Relaxed structures from a DFT study of the reaction N2H4* → NH2NH* + H* on Mo(110) precovered with 10.7 O per nm²

They can include metastable forms and reference structures, such as a clean host or a free molecule. Learned potentials proposed many of the starting structures, and made any amorphous part.

A slab (Mo64O12), relaxed in rev-vdW-DF2 with the first 32 atoms held:
76
Lattice="10.9074 0 0 -3.6358 10.2836 0 0 0 22.5" pbc="T T F"
Mo 0 0 6
Mo 2.727 0 6
Mo 5.454 0 6
Mo 8.181 0 6
Mo -0.909 2.571 6
Mo 1.818 2.571 6
Mo 4.545 2.571 6
Mo 7.272 2.571 6
Mo -1.818 5.142 6
Mo 0.909 5.142 6
Mo 3.636 5.142 6
Mo 6.363 5.142 6
Mo -2.727 7.713 6
Mo 0 7.713 6
Mo 2.727 7.713 6
Mo 5.454 7.713 6
Mo 0.909 1.285 8.226
Mo 3.636 1.285 8.226
Mo 6.363 1.285 8.226
Mo 9.089 1.285 8.226
Mo 0 3.856 8.226
Mo 2.727 3.856 8.226
Mo 5.454 3.856 8.226
Mo 8.181 3.856 8.226
Mo -0.909 6.427 8.226
Mo 1.818 6.427 8.226
Mo 4.545 6.427 8.226
Mo 7.272 6.427 8.226
Mo -1.818 8.998 8.226
Mo 0.909 8.998 8.226
Mo 3.636 8.998 8.226
Mo 6.363 8.998 8.226
Mo -0.881 2.573 10.44
Mo 0.941 5.137 10.415
Mo 1.84 2.551 10.459
Mo 4.569 2.551 10.483
Mo 7.317 2.552 10.502
Mo -1.772 5.121 10.451
Mo 3.655 5.117 10.483
Mo 6.405 5.113 10.491
Mo -2.691 7.681 10.474
Mo 0.001 7.706 10.476
Mo 2.739 7.705 10.481
Mo 5.484 7.687 10.492
Mo -3.613 10.272 10.462
Mo -0.891 10.267 10.461
Mo 1.821 10.277 10.486
Mo 4.562 10.269 10.468
Mo 0.936 1.248 12.566
Mo 0.076 3.847 12.645
Mo -0.746 6.372 12.643
Mo 6.42 8.867 12.648
Mo 9.156 1.086 12.72
Mo 6.431 1.186 12.736
Mo 8.308 3.741 12.682
Mo 5.562 3.784 12.732
Mo 2.768 3.906 12.676
Mo 7.439 6.243 12.735
Mo 1.92 6.437 12.654
Mo 4.662 6.357 12.73
Mo 3.709 8.922 12.736
Mo 0.977 9.005 12.724
Mo 3.639 1.319 12.759
Mo -1.81 8.994 12.75
O 9.801 2.713 13.806
O 7.752 7.932 13.849
O -0.456 7.954 13.844
O 7.778 0.258 13.934
O 2.153 0.4 13.881
O 4.974 0.371 13.92
O 6.928 2.868 13.874
O 4.056 2.964 13.893
O 6.008 5.426 13.905
O 3.183 5.506 13.88
O 2.271 8.022 13.896
O 5.062 8.007 13.893
